Relaxed structures from a DFT study of the reaction SnH2* → Sn* + H2(g) (elimination from an adsorbed fragment; the group's H leaves with one of its own H atoms) bridging neighbouring atoms of two dimers in one row (Ge and Ge) on otherwise H-covered Si(001)-2×1, with its top layer of Ge

They can include metastable forms and reference structures, such as a clean host or a free molecule. Learned potentials proposed many of the starting structures, and made any amorphous part.

A slab (Ge16H48Si96Sn), relaxed in r2SCAN+rVV10 with the first 64 atoms held:
161
Lattice="15.3748 0 0 0 15.3748 0 0 0 27.5" pbc="T T F"
H 1.922 0.789 6
H 5.766 0.789 6
H 9.609 0.789 6
H 13.453 0.789 6
H 1.922 3.055 6
H 5.766 3.055 6
H 9.609 3.055 6
H 13.453 3.055 6
H 1.922 4.633 6
H 5.766 4.633 6
H 9.609 4.633 6
H 13.453 4.633 6
H 1.922 6.899 6
H 5.766 6.899 6
H 9.609 6.899 6
H 13.453 6.899 6
H 1.922 8.476 6
H 5.766 8.476 6
H 9.609 8.476 6
H 13.453 8.476 6
H 1.922 10.742 6
H 5.766 10.742 6
H 9.609 10.742 6
H 13.453 10.742 6
H 1.922 12.32 6
H 5.766 12.32 6
H 9.609 12.32 6
H 13.453 12.32 6
H 1.922 14.586 6
H 5.766 14.586 6
H 9.609 14.586 6
H 13.453 14.586 6
Si 1.922 1.922 6.968
Si 5.766 1.922 6.968
Si 9.609 1.922 6.968
Si 13.453 1.922 6.968
Si 1.922 5.766 6.968
Si 5.766 5.766 6.968
Si 9.609 5.766 6.968
Si 13.453 5.766 6.968
Si 1.922 9.609 6.968
Si 5.766 9.609 6.968
Si 9.609 9.609 6.968
Si 13.453 9.609 6.968
Si 1.922 13.453 6.968
Si 5.766 13.453 6.968
Si 9.609 13.453 6.968
Si 13.453 13.453 6.968
Si 0 1.922 8.327
Si 3.844 1.922 8.327
Si 7.687 1.922 8.327
Si 11.531 1.922 8.327
Si 0 5.766 8.327
Si 3.844 5.766 8.327
Si 7.687 5.766 8.327
Si 11.531 5.766 8.327
Si 0 9.609 8.327
Si 3.844 9.609 8.327
Si 7.687 9.609 8.327
Si 11.531 9.609 8.327
Si 0 13.453 8.327
Si 3.844 13.453 8.327
Si 7.687 13.453 8.327
Si 11.531 13.453 8.327
Si 15.339 -0.001 9.686
Si 3.873 3.846 9.69
Si 7.656 3.846 9.69
Si 11.545 3.849 9.697
Si 15.338 3.844 9.686
Si 3.871 7.682 9.678
Si 7.659 7.684 9.678
Si 11.578 7.676 9.67
Si 15.352 7.686 9.683
Si 3.871 11.536 9.678
Si 7.659 11.534 9.678
Si 11.578 11.543 9.67
Si 15.352 11.533 9.683
Si 3.873 15.372 9.69
Si 7.656 15.373 9.69
Si 11.545 15.369 9.697
Si 9.627 7.656 10.931
Si 9.627 11.562 10.931
Si 1.917 0 10.967
Si 1.917 3.843 10.967
Si 9.591 3.858 10.998
Si 1.926 7.687 10.968
Si 1.926 11.531 10.968
Si 9.592 15.36 10.997
Si 5.768 3.849 11.131
Si 13.443 3.846 11.124
Si 5.761 7.676 11.104
Si 13.461 7.682 11.114
Si 5.761 11.542 11.104
Si 13.461 11.536 11.114
Si 5.768 15.37 11.131
Si 13.444 15.373 11.124
Si 9.698 9.609 12.161
Si 1.916 1.922 12.287
Si 9.598 1.922 12.298
Si 1.913 5.765 12.286
Si 9.576 5.79 12.335
Si 1.945 9.609 12.288
Si 9.577 13.428 12.334
Si 1.913 13.453 12.286
Si 5.762 1.922 12.524
Si 13.443 1.922 12.523
Si 5.765 5.775 12.538
Si 13.441 5.769 12.527
Si 5.767 9.609 12.466
Si 13.479 9.609 12.5
Si 5.765 13.443 12.538
Si 13.441 13.449 12.526
Si 7.86 9.609 13.532
Si 11.453 9.609 13.711
Si 0.091 1.922 13.762
Si 3.739 1.922 13.763
Si 7.777 1.922 13.775
Si 11.423 1.922 13.773
Si 0.091 5.768 13.765
Si 3.736 5.765 13.76
Si 11.419 5.776 13.783
Si 0.115 9.609 13.753
Si 3.773 9.609 13.767
Si 11.419 13.442 13.783
Si 0.091 13.451 13.765
Si 3.736 13.453 13.76
Si 7.753 5.811 13.852
Si 7.753 13.407 13.851
Ge 0.67 0 15.038
Ge 3.16 0 15.039
Ge 0.67 3.844 15.038
Ge 3.16 3.844 15.039
Ge 0.682 7.69 15.035
Ge 3.172 7.688 15.037
Ge 10.843 7.726 15.021
Ge 8.343 7.829 15.05
Ge 8.343 11.39 15.049
Ge 0.682 11.528 15.036
Ge 3.172 11.531 15.037
Ge 10.842 11.492 15.021
Ge 8.352 3.846 15.065
Ge 10.845 3.846 15.051
Ge 8.351 15.373 15.065
Ge 10.844 15.372 15.051
H 11.419 7.77 16.445
H 11.418 11.449 16.445
H 0.105 0 16.466
H 3.727 -0.001 16.466
H 7.804 0.038 16.499
H 11.413 0.003 16.477
H 0.104 3.843 16.465
H 3.727 3.846 16.466
H 7.805 3.804 16.499
H 11.413 3.841 16.477
H 0.115 7.7 16.463
H 3.734 7.678 16.466
H 0.115 11.518 16.463
H 3.734 11.541 16.466
Sn 7.519 9.611 16.88
H 5.804 9.611 17.029
H 8.2 9.612 18.462

A slab (Ge16H46Si96Sn), relaxed in r2SCAN+rVV10 with the first 64 atoms held:
159
Lattice="15.3748 0 0 0 15.3748 0 0 0 27.5" pbc="T T F"
H 1.922 0.789 6
H 5.766 0.789 6
H 9.609 0.789 6
H 13.453 0.789 6
H 1.922 3.055 6
H 5.766 3.055 6
H 9.609 3.055 6
H 13.453 3.055 6
H 1.922 4.633 6
H 5.766 4.633 6
H 9.609 4.633 6
H 13.453 4.633 6
H 1.922 6.899 6
H 5.766 6.899 6
H 9.609 6.899 6
H 13.453 6.899 6
H 1.922 8.476 6
H 5.766 8.476 6
H 9.609 8.476 6
H 13.453 8.476 6
H 1.922 10.742 6
H 5.766 10.742 6
H 9.609 10.742 6
H 13.453 10.742 6
H 1.922 12.32 6
H 5.766 12.32 6
H 9.609 12.32 6
H 13.453 12.32 6
H 1.922 14.586 6
H 5.766 14.586 6
H 9.609 14.586 6
H 13.453 14.586 6
Si 1.922 1.922 6.968
Si 5.766 1.922 6.968
Si 9.609 1.922 6.968
Si 13.453 1.922 6.968
Si 1.922 5.766 6.968
Si 5.766 5.766 6.968
Si 9.609 5.766 6.968
Si 13.453 5.766 6.968
Si 1.922 9.609 6.968
Si 5.766 9.609 6.968
Si 9.609 9.609 6.968
Si 13.453 9.609 6.968
Si 1.922 13.453 6.968
Si 5.766 13.453 6.968
Si 9.609 13.453 6.968
Si 13.453 13.453 6.968
Si 0 1.922 8.327
Si 3.844 1.922 8.327
Si 7.687 1.922 8.327
Si 11.531 1.922 8.327
Si 0 5.766 8.327
Si 3.844 5.766 8.327
Si 7.687 5.766 8.327
Si 11.531 5.766 8.327
Si 0 9.609 8.327
Si 3.844 9.609 8.327
Si 7.687 9.609 8.327
Si 11.531 9.609 8.327
Si 0 13.453 8.327
Si 3.844 13.453 8.327
Si 7.687 13.453 8.327
Si 11.531 13.453 8.327
Si 7.656 -0.001 9.688
Si 15.341 -0.001 9.687
Si 3.874 3.846 9.691
Si 7.656 3.845 9.688
Si 11.549 3.847 9.694
Si 15.34 3.845 9.687
Si 3.872 7.682 9.678
Si 7.659 7.684 9.678
Si 11.573 7.678 9.673
Si 15.349 7.685 9.682
Si 3.869 11.537 9.679
Si 7.658 11.535 9.677
Si 11.573 11.54 9.673
Si 15.349 11.533 9.682
Si 3.876 15.372 9.69
Si 11.549 15.37 9.695
Si 9.622 7.665 10.938
Si 9.621 11.554 10.937
Si 1.919 0 10.968
Si 1.918 3.843 10.967
Si 9.596 3.852 10.99
Si 1.924 7.687 10.968
Si 1.924 11.531 10.967
Si 9.596 15.366 10.989
Si 5.77 3.849 11.132
Si 13.445 3.846 11.126
Si 5.762 7.678 11.104
Si 13.459 7.682 11.114
Si 5.761 11.542 11.104
Si 13.458 11.535 11.114
Si 5.771 15.37 11.131
Si 13.445 15.372 11.126
Si 9.66 9.61 12.187
Si 1.918 1.922 12.288
Si 9.602 1.922 12.297
Si 1.916 5.765 12.287
Si 9.583 5.784 12.319
Si 1.935 9.61 12.286
Si 9.582 13.435 12.319
Si 1.917 13.453 12.288
Si 5.764 1.922 12.524
Si 13.446 1.922 12.524
Si 5.772 5.777 12.538
Si 13.443 5.773 12.531
Si 5.769 9.61 12.465
Si 13.472 9.609 12.502
Si 5.772 13.442 12.54
Si 13.443 13.446 12.53
Si 7.832 9.612 13.589
Si 11.44 9.609 13.706
Si 0.095 1.921 13.765
Si 3.742 1.921 13.764
Si 7.78 1.922 13.772
Si 11.427 1.922 13.772
Si 0.095 5.769 13.768
Si 3.742 5.765 13.761
Si 7.775 5.806 13.836
Si 11.411 5.771 13.778
Si 0.11 9.61 13.759
Si 3.768 9.61 13.752
Si 0.094 13.45 13.767
Si 7.775 13.413 13.837
Si 11.412 13.448 13.777
Si 3.742 13.454 13.763
Ge 0.674 -0.001 15.04
Ge 3.164 -0.001 15.039
Ge 0.675 3.844 15.039
Ge 3.165 3.844 15.038
Ge 0.685 7.691 15.038
Ge 3.177 7.692 15.032
Ge 10.819 7.731 15.009
Ge 0.683 11.528 15.04
Ge 3.175 11.526 15.035
Ge 10.821 11.49 15.01
Ge 8.353 0 15.063
Ge 10.845 -0.001 15.051
Ge 8.352 3.846 15.062
Ge 10.844 3.845 15.052
Ge 8.263 7.811 15.098
Ge 8.263 11.41 15.103
H 11.444 7.765 16.419
H 11.448 11.458 16.419
H 0.108 0 16.467
H 3.73 0.001 16.467
H 7.801 0.033 16.496
H 11.418 0 16.477
H 0.111 3.841 16.468
H 3.73 3.844 16.465
H 7.798 3.813 16.494
H 11.415 3.844 16.478
H 0.118 7.699 16.466
H 3.752 7.695 16.457
H 0.116 11.522 16.467
H 3.748 11.525 16.462
Sn 8.489 9.608 17.124
